Relaxed surfaces of AsCsRb2 (Fm-3m)

Miller indices refer to the conventional cell with roughly a = 8.6 Å. A slab's termination, or an adsorbate's site, needn't be the most stable one. Unless it was free, the lattice is the bulk crystal's, which may come from another functional.

A (100) slab (8 As, 8 Cs and 16 Rb atoms), relaxed in r2SCAN with the first 20 atoms held:
32
Lattice="8.5554 0 0 0 8.5554 0 0 0 33.4909" pbc="T T F"
Rb 2.139 2.139 12.468
Rb 6.417 2.139 12.468
Rb 2.139 6.417 12.468
Rb 6.417 6.417 12.468
As 0 0 14.607
Cs 4.278 0 14.607
Cs 0 4.278 14.607
As 4.278 4.278 14.607
Rb 2.139 2.139 16.745
Rb 6.417 2.139 16.745
Rb 2.139 6.417 16.745
Rb 6.417 6.417 16.745
Cs 0 0 18.884
As 4.278 0 18.884
As 0 4.278 18.884
Cs 4.278 4.278 18.884
Rb 2.139 2.139 21.023
Rb 6.417 2.139 21.023
Rb 2.139 6.417 21.023
Rb 6.417 6.417 21.023
Rb 6.417 2.139 8.645
Rb 6.417 6.417 8.645
Cs 1.281 0 9.151
Cs 2.997 4.278 9.151
As 4.373 0 10.428
As 8.46 4.278 10.428
As 0.095 0 23.063
As 4.182 4.278 23.063
Cs 5.558 0 24.34
Cs 7.275 4.278 24.34
Rb 2.139 2.139 24.846
Rb 2.139 6.417 24.846

A (100) slab (4 As, 4 Cs and 8 Rb atoms), relaxed in r2SCAN with the first 8 atoms held:
16
Lattice="6.0496 0 0 0 6.0496 0 0 0 31.352" pbc="T T F"
Cs 0 0 12.468
As 3.025 3.025 12.468
Rb 3.025 0 14.607
Rb 0 3.025 14.607
As 0 0 16.745
Cs 3.025 3.025 16.745
Rb 3.025 0 18.884
Rb 0 3.025 18.884
Cs 3.025 3.025 7.267
As 0 0 8.494
Rb 3.025 0 10.161
Rb 0 3.025 10.161
Cs 0 0 20.83
As 3.025 3.025 21.132
Rb 3.025 0 23.416
Rb 0 3.025 23.416

A (331) slab (14 As, 14 Cs and 28 Rb atoms), relaxed in r2SCAN with the first 22 atoms held:
56
Lattice="6.0496 0 0 0 26.3696 0 0 0 30.1193" pbc="T T F"
Rb 3.025 11.797 12.606
Rb 0 24.982 12.606
As 0 9.715 13.097
As 3.025 22.9 13.097
Rb 3.025 7.633 13.588
Rb 0 20.818 13.588
Cs 0 5.551 14.078
Cs 3.025 18.736 14.078
Rb 3.025 3.47 14.569
Rb 0 16.654 14.569
As 0 1.388 15.06
As 3.025 14.573 15.06
Rb 0 12.491 15.55
Rb 3.025 25.676 15.55
Cs 3.025 10.409 16.041
Cs 0 23.594 16.041
Rb 0 8.327 16.532
Rb 3.025 21.512 16.532
As 3.025 6.245 17.022
As 0 19.43 17.022
Rb 0 4.164 17.513
Rb 3.025 17.348 17.513
Rb 0 12.566 7.448
Rb 3.025 2.037 8.575
Cs 0 4.269 8.557
Rb 3.025 24.781 8.577
Rb 0 16.207 8.654
As 3.025 13.308 9.181
As 0 0.213 9.382
Cs 3.025 9.759 9.666
Cs 0 22.268 10.307
Rb 3.025 19.673 10.373
Rb 0 7.216 10.78
As 3.025 4.873 10.988
As 0 18.248 11.334
Cs 0 13.372 11.468
Rb 3.025 15.92 11.575
Rb 0 2.725 11.801
Cs 3.025 0.446 11.959
Cs 3.025 2.329 18.16
Rb 0 0.05 18.319
Rb 3.025 13.226 18.544
Cs 0 15.774 18.652
As 0 10.897 18.785
As 3.025 24.272 19.131
Rb 0 21.93 19.339
Rb 3.025 9.472 19.746
Cs 0 6.877 19.812
Cs 3.025 19.386 20.453
As 0 2.563 20.738
As 3.025 15.837 20.938
Rb 3.025 0.739 21.545
Rb 3.025 4.364 21.542
Rb 0 12.938 21.465
Cs 0 24.876 21.562
Rb 0 16.579 22.671

A (111) slab (3 As, 3 Cs and 6 Rb atoms), relaxed in r2SCAN with the first 4 atoms held:
12
Lattice="6.0496 0 0 -3.0248 5.2391 0 0 0 29.9636" pbc="T T F"
Cs 3.025 1.746 13.129
Rb 0 0 14.364
As 0 3.493 15.599
Rb 3.025 1.746 16.834
Cs 0 3.493 7.861
Rb 3.025 1.746 9.43
As 0 0 10.238
Rb 0 3.493 11.741
Cs 0 0 18.295
Rb 0 3.493 19.936
As 3.025 1.746 20.392
Rb 0 0 22.15

A (111) slab (3 As, 3 Cs and 6 Rb atoms), relaxed in r2SCAN with the first 4 atoms held:
12
Lattice="6.0496 0 0 -3.0248 5.2391 0 0 0 29.9636" pbc="T T F"
Cs 3.025 1.746 13.129
Rb 0 0 14.364
As 0 3.493 15.599
Rb 3.025 1.746 16.834
Cs 0 3.493 7.821
Rb 3.025 1.746 9.448
As 0 0 10.365
Rb 0 3.493 11.758
Cs 0 0 18.242
Rb 0 3.493 19.877
As 3.025 1.746 20.385
Rb 0 0 22.097

A (110) slab (5 As, 5 Cs and 10 Rb atoms), relaxed in r2SCAN with the first 4 atoms held:
20
Lattice="6.0496 0 0 0 8.5554 0 0 0 28.4792" pbc="T T F"
As 0 0 14.24
Rb 3.025 2.139 14.24
Cs 0 4.278 14.24
Rb 3.025 6.417 14.24
Rb 3.025 1.82 7.74
Rb 3.025 6.735 7.74
As 0 0 8.494
Cs 0 4.278 8.503
As 3.025 4.278 11.043
Cs 3.025 0 11.056
Rb 0 2.079 11.301
Rb 0 6.477 11.301
Rb 0 2.079 17.179
Rb 0 6.477 17.179
Cs 3.025 0 17.423
As 3.025 4.278 17.436
As 0 0 19.985
Cs 0 4.278 19.976
Rb 3.025 1.82 20.739
Rb 3.025 6.735 20.739
